Relaxed structures: Cmcm LaRh(010) on Fm-3m Cs2ZrCl6(110)

9 cells of LaRh(010) on 2 of Cs2ZrCl6(110), with [30-1] along [1-1-2]; the film is strained by +2.8% and +0.1% in the plane and −2.4% along its normal. The learned potential PET-MAD placed the film on the substrate, for up to three pairs of terminations. DFT then relaxed up to 6 Å on each side of the interface, with the rest of the substrate held and the rest of the film rigid, and the same atoms of each slab alone.

The strained slab of Cmcm LaRh(010) alone (36 La and 36 Rh atoms), relaxed in r2SCAN+rVV10:
72
Lattice="7.2954 10.3173 0 -7.2954 10.3173 0 0 0 21.6" pbc="T T F"
La 0.419 2.84 6.409
La -2.012 6.279 6.409
La 1.23 8.571 6.409
La -4.444 9.718 6.409
La 4.472 10.864 6.409
La -1.202 12.011 6.409
La 2.041 14.303 6.409
La -3.634 15.45 6.409
La -0.391 17.742 6.409
Rh -2.411 3.416 7.059
Rh 0.832 5.708 7.059
Rh -4.843 6.855 7.059
Rh 4.074 8.001 7.059
Rh -1.6 9.148 7.059
Rh -7.274 10.294 7.059
Rh 1.642 11.44 7.059
Rh -4.032 12.587 7.059
Rh -0.79 14.879 7.059
Rh -1.196 1.696 8.925
Rh 2.046 3.988 8.925
Rh -3.628 5.135 8.925
Rh -0.386 7.427 8.925
Rh -6.06 8.574 8.925
Rh 2.857 9.72 8.925
Rh -2.817 10.867 8.925
Rh 0.425 13.159 8.925
Rh -2.007 16.598 8.925
La -0.79 4.562 9.536
La 2.452 6.855 9.536
La -3.222 8.001 9.536
La 5.694 9.148 9.536
La 0.02 10.294 9.536
La -5.654 11.44 9.536
La 3.263 12.587 9.536
La -2.412 13.733 9.536
La 0.831 16.026 9.536
La -1.199 1.695 12.002
La 2.044 3.988 12.002
La -3.63 5.134 12.002
La -0.388 7.427 12.002
La -6.062 8.573 12.002
La 2.854 9.72 12.002
La -2.82 10.866 12.002
La 0.423 13.159 12.002
La -2.009 16.598 12.002
Rh -0.78 4.563 12.514
Rh 2.462 6.856 12.514
Rh -3.212 8.002 12.514
Rh 5.704 9.148 12.514
Rh 0.03 10.295 12.514
Rh -5.644 11.441 12.514
Rh 3.273 12.588 12.514
Rh -2.402 13.734 12.514
Rh 0.841 16.027 12.514
Rh 0.429 2.837 14.451
Rh -2.003 6.276 14.451
Rh 1.24 8.569 14.451
Rh -4.435 9.716 14.451
Rh 4.482 10.862 14.451
Rh -1.192 12.008 14.451
Rh 2.05 14.301 14.451
Rh -3.624 15.447 14.451
Rh -0.382 17.74 14.451
La 0.826 5.701 15.029
La 4.069 7.994 15.029
La -1.606 9.14 15.029
La 1.637 11.433 15.029
La -4.038 12.579 15.029
La 4.879 13.726 15.029
La -0.795 14.872 15.029
La 2.447 17.165 15.029
La 0.015 20.604 15.029
